Relaxed surfaces of Sc3Te2S (Immm)

Miller indices refer to the conventional cell with roughly a = 4.0 Å, b = 5.6 Å, c = 12.3 Å. A slab's termination, or an adsorbate's site, needn't be the most stable one. Unless it was free, the lattice is the bulk crystal's, which may come from another functional.

A (103) slab (5 S, 15 Sc and 10 Te atoms), relaxed in r2SCAN:
30
Lattice="5.6 0 0 -2.8 8.5875 0 0 0 26.9939" pbc="T T F"
Te 2.8 0.262 7.304
Te 2.8 6 7.383
S 0 3.178 7.827
Sc 0 5.78 7.929
Sc 0 0.589 8.097
Sc 2.8 3.084 8.083
Sc 2.8 0.414 10.353
Sc 0 2.83 10.396
Sc 2.8 6.382 10.418
S 0 0.312 10.555
Te 0 6.012 10.679
Te 2.8 3.341 10.89
Sc 0 0.089 13.047
Te 2.8 0.557 13.441
Sc 0 6.189 13.497
S 2.8 6.189 13.497
Te 0 3.234 13.553
Sc 2.8 3.702 13.947
Te 0 0.45 16.104
Te 0 6.367 16.315
S 2.8 3.48 16.439
Sc 2.8 0.961 16.598
Sc 0 3.378 16.64
Sc 2.8 5.996 16.576
Sc 0 0.707 18.911
Sc 2.8 3.203 18.897
Sc 0 6.598 19.065
S 2.8 0.613 19.167
Te 2.8 6.379 19.611
Te 0 3.53 19.69

A (103) slab (7 S, 21 Sc and 14 Te atoms), relaxed in r2SCAN:
42
Lattice="5.6 0 0 -2.8 8.5875 0 0 0 32.7142" pbc="T T F"
Te 2.8 0.134 7.369
Te 2.8 5.93 7.514
S 0 3.075 7.803
Sc 0 5.622 7.959
Sc 0 0.529 8.137
Sc 2.8 2.99 8.07
Sc 2.8 0.366 10.408
Sc 0 2.771 10.382
S 0 0.254 10.606
Te 0 5.966 10.708
Sc 2.8 6.324 10.766
Te 2.8 3.274 10.859
Sc 0 0.106 13.114
Te 0 3.184 13.433
S 2.8 6.171 13.446
Te 2.8 0.499 13.494
Sc 0 6.141 13.582
Sc 2.8 3.647 13.862
Sc 2.8 5.951 16.036
Te 0 0.477 16.223
Sc 0 3.443 16.357
S 2.8 3.443 16.357
Te 0 6.409 16.491
Sc 2.8 0.935 16.678
Sc 2.8 3.239 18.853
Sc 0 0.745 19.133
Te 2.8 6.387 19.22
S 2.8 0.715 19.268
Te 0 3.702 19.281
Sc 0 6.78 19.6
Sc 2.8 0.562 21.948
Te 2.8 3.612 21.855
Te 0 0.92 22.006
S 0 6.632 22.108
Sc 0 4.115 22.332
Sc 2.8 6.52 22.306
Sc 2.8 3.896 24.645
Sc 0 6.357 24.577
Sc 0 1.264 24.755
S 0 3.811 24.911
Te 2.8 0.956 25.2
Te 2.8 6.752 25.345

A (010) slab (5 S, 15 Sc and 10 Te atoms), relaxed in r2SCAN:
30
Lattice="3.9652 0 0 0 12.3884 0 0 0 26.0999" pbc="T T F"
Te 1.983 2.153 7.132
Te 1.983 10.235 7.132
S 1.983 6.194 7.42
Sc 0 4.512 7.583
Sc 0 7.876 7.583
Sc 0 0 7.826
Sc 1.983 1.622 10.092
Sc 1.983 6.194 10.139
Sc 1.983 10.766 10.092
Te 0 3.996 10.285
Te 0 8.392 10.285
S 0 0 10.369
Sc 0 0 13.05
Te 1.983 2.167 13.05
Sc 0 4.582 13.05
S 1.983 6.194 13.05
Sc 0 7.806 13.05
Te 1.983 10.221 13.05
S 0 0 15.731
Te 0 3.996 15.815
Te 0 8.392 15.815
Sc 1.983 1.622 16.007
Sc 1.983 6.194 15.961
Sc 1.983 10.766 16.007
Sc 0 0 18.274
Sc 0 4.512 18.517
Sc 0 7.876 18.517
S 1.983 6.194 18.68
Te 1.983 2.153 18.967
Te 1.983 10.235 18.967

A (001) slab (3 S, 9 Sc and 6 Te atoms), relaxed in r2SCAN:
18
Lattice="3.9652 0 0 0 5.6 0 0 0 31.6504" pbc="T T F"
Te 1.983 0 7.398
Sc 1.983 2.8 8.155
Sc 0 0 9.556
S 0 2.8 9.675
Sc 1.983 2.8 11.275
Te 1.983 0 11.796
Te 0 2.8 13.653
Sc 0 0 14.222
S 1.983 0 15.825
Sc 1.983 2.8 15.825
Sc 0 0 17.428
Te 0 2.8 17.997
Te 1.983 0 19.854
Sc 1.983 2.8 20.375
S 0 2.8 21.976
Sc 0 0 22.094
Sc 1.983 2.8 23.496
Te 1.983 0 24.252
